Relaxed surfaces of NiLiOF (Pmmn)

Miller indices refer to the conventional cell with roughly a = 2.9 Å, b = 4.1 Å, c = 5.8 Å. A slab's termination, or an adsorbate's site, needn't be the most stable one. Unless it was free, the lattice is the bulk crystal's, which may come from another functional.

A (001) slab (8 F, 8 Li, 8 Ni and 8 O atoms), relaxed in r2SCAN+U:
32
Lattice="2.9674 0 0 0 8.1616 0 0 0 24.428" pbc="T T F"
F 1.484 4.078 7.09
F 1.484 8.159 7.09
Li 1.484 2.037 7.316
Li 1.484 6.117 7.316
O 0 2.037 8.545
O 0 6.118 8.545
Ni 0 4.077 8.575
Ni 0 8.158 8.575
O 1.484 0.004 9.989
Ni 1.484 2.045 9.951
O 1.484 4.085 9.989
Ni 1.484 6.126 9.951
Li 0 0.004 11.364
Li 0 4.085 11.364
F 0 2.043 11.509
F 0 6.124 11.509
F 1.484 0.004 12.919
F 1.484 4.085 12.919
Li 1.484 2.043 13.064
Li 1.484 6.124 13.064
O 0 2.043 14.439
O 0 6.124 14.439
Ni 0 0.002 14.477
Ni 0 4.083 14.477
O 1.484 0.01 15.883
Ni 1.484 2.05 15.853
O 1.484 4.091 15.883
Ni 1.484 6.131 15.853
Li 0 0.01 17.112
Li 0 4.091 17.112
F 0 2.049 17.338
F 0 6.13 17.338

A (102) slab (20 F, 20 Li, 20 Ni and 20 O atoms), relaxed in r2SCAN+U:
80
Lattice="8.1616 0 0 4.0874 8.3531 0 0 0 22.5455" pbc="T T F"
F 4.084 0.538 7.092
F 8.165 0.538 7.092
O 4.085 4.678 7.064
Ni 6.126 4.7 7.088
O 8.166 4.678 7.064
Ni 10.207 4.7 7.088
Ni 4.094 6.667 7.135
O 6.131 6.706 7.098
Ni 8.175 6.667 7.135
O 10.212 6.706 7.098
Li 2.045 0.462 7.216
Li 6.126 0.462 7.216
F 2.045 2.623 7.161
F 6.126 2.623 7.161
Li 4.086 2.732 7.176
Li 8.166 2.732 7.176
Li 4.084 4.773 9.116
Li 8.165 4.773 9.116
Ni 6.123 6.829 9.125
Ni 10.204 6.829 9.125
O 2.044 0.501 9.199
Ni 4.085 0.469 9.22
O 6.125 0.501 9.199
Ni 8.166 0.469 9.22
Li 2.044 2.542 9.242
Li 6.125 2.542 9.242
F 4.084 2.641 9.171
F 8.164 2.641 9.171
F 6.125 4.662 9.206
F 10.206 4.662 9.206
O 4.083 6.795 9.158
O 8.164 6.795 9.158
Ni 2.036 0.583 11.222
Ni 6.117 0.583 11.222
F 4.084 4.746 11.249
F 8.165 4.746 11.249
Li 4.083 6.87 11.199
Li 8.164 6.87 11.199
O 4.077 0.549 11.254
O 8.158 0.549 11.254
O 2.044 2.613 11.292
Ni 4.085 2.579 11.324
O 6.125 2.613 11.292
Ni 8.166 2.579 11.324
Li 6.126 4.645 11.347
Li 10.206 4.645 11.347
F 6.125 6.769 11.297
F 10.206 6.769 11.297
Li 4.077 0.621 13.303
Li 8.158 0.621 13.303
Ni 2.036 2.693 13.326
O 4.077 2.661 13.347
Ni 6.117 2.693 13.326
O 8.158 2.661 13.347
F 4.084 6.854 13.34
F 8.165 6.854 13.34
F 2.038 0.522 13.374
F 6.118 0.522 13.374
Ni 4.086 4.687 13.421
O 6.126 4.72 13.388
Ni 8.166 4.687 13.421
O 10.206 4.72 13.388
Li 6.125 6.742 13.43
Li 10.206 6.742 13.43
Li 4.076 2.701 15.329
Li 8.157 2.701 15.329
Li 2.036 0.43 15.37
Li 6.116 0.43 15.37
F 4.076 0.54 15.385
F 8.157 0.54 15.385
O 4.078 4.809 15.447
Ni 6.114 4.848 15.41
O 8.158 4.809 15.447
Ni 10.195 4.848 15.41
F 2.037 2.624 15.454
F 6.118 2.624 15.454
Ni 4.083 6.816 15.457
O 6.123 6.837 15.481
Ni 8.163 6.816 15.457
O 10.204 6.837 15.481
